Ag2HgGeSe4 (I-4)

Ag2HgGeSe4 was built from Ag2HgGeTe4 (I-4; itself a constructed crystal) by replacing Te by Se.

We optimised the atoms and lattice with plane-wave r2SCAN in our DFT code, keeping the symmetry. For comparison we relaxed it with the hybrid HSE06 (our DFT code), PBEsol (our DFT code) and the machine-learned potential MACE-MPA-0.

Computing times, on virtual CPUs of a shared AMD EPYC server
Method | k-points | One run
r2SCAN (our DFT code) | 5×5×5 | 93 s on 1 CPU
PBEsol (our DFT code) | 5×5×5 | 42 s on 1 CPU
SCAN (GPAW) | 5×5×5 | not given
MS1 (VASP) | 5×5×5 | not given
HISS (our DFT code) | 3×3×3 | 1.9 min on 1 CPU
HSE06 (our DFT code) | 3×3×3 | 1.7 min on 1 CPU
MACE-MPA-0 | n/a | under 1 s on 1 CPU
One run is the wall time to compute the 8-atom cell from scratch, at fixed geometry with those k-points, plus any analysis of its bands, orbitals and charges, which differs between methods. Semilocal runs correct the energies, forces and stresses of HISS (our DFT code) and HSE06 (our DFT code) for a coarse k-mesh, and a single run's time leaves them out.

Spin-orbit coupling is left out of the properties listed below, though the crystal holds Hg. The HSE06 k-mesh is coarse, which can put its gap about 0.1 eV off.

Tetragonal, I-4 (No. 82), with a = 6.061 Å, c = 11.604 Å
Ge 2c (0, 1/2, 1/4)
Ag 2a (0, 0, 0), 2d (1/2, 0, 1/4)
Se 8g (0.226, 0.267, 0.1339)
Hg 2b (0, 0, 1/2)

Ag has 4 Se at 2.63 to 2.68 Å; Hg has 4 Se at 2.68 Å; Ge has 4 Se at 2.39 Å.

Property | Method and value
Band gap (eV) | r2SCAN gives 0.24, HSE06 gives 0.83, PBEsol gives 0.00
Formation energy (eV/atom) | r2SCAN gives −0.255, HSE06 gives −0.308, PBEsol gives −0.177, MACE-MPA-0 gives −0.225
Volume per atom (Å³) | r2SCAN gives 26.65, HSE06 gives 26.85, PBEsol gives 25.87, MACE-MPA-0 gives 27.66
Bulk modulus (GPa) | PBEsol gives 56, MACE-MPA-0 gives 41
Harmonic-mean electron mass (m_e) | HSE06 gives 0.081
Harmonic-mean hole mass (m_e) | HSE06 gives 0.36
Shear modulus (GPa) | PBEsol gives 14, MACE-MPA-0 gives 11
Debye temperature from elasticity (K) | PBEsol gives 170, MACE-MPA-0 gives 151

The r2SCAN gap is so narrow that the bands may be crossed or inverted. The hybrid HISS in our DFT code disagrees on the band gap, giving 1.29 eV.

At 0 K, r2SCAN finds no imaginary vibration at the zone centre.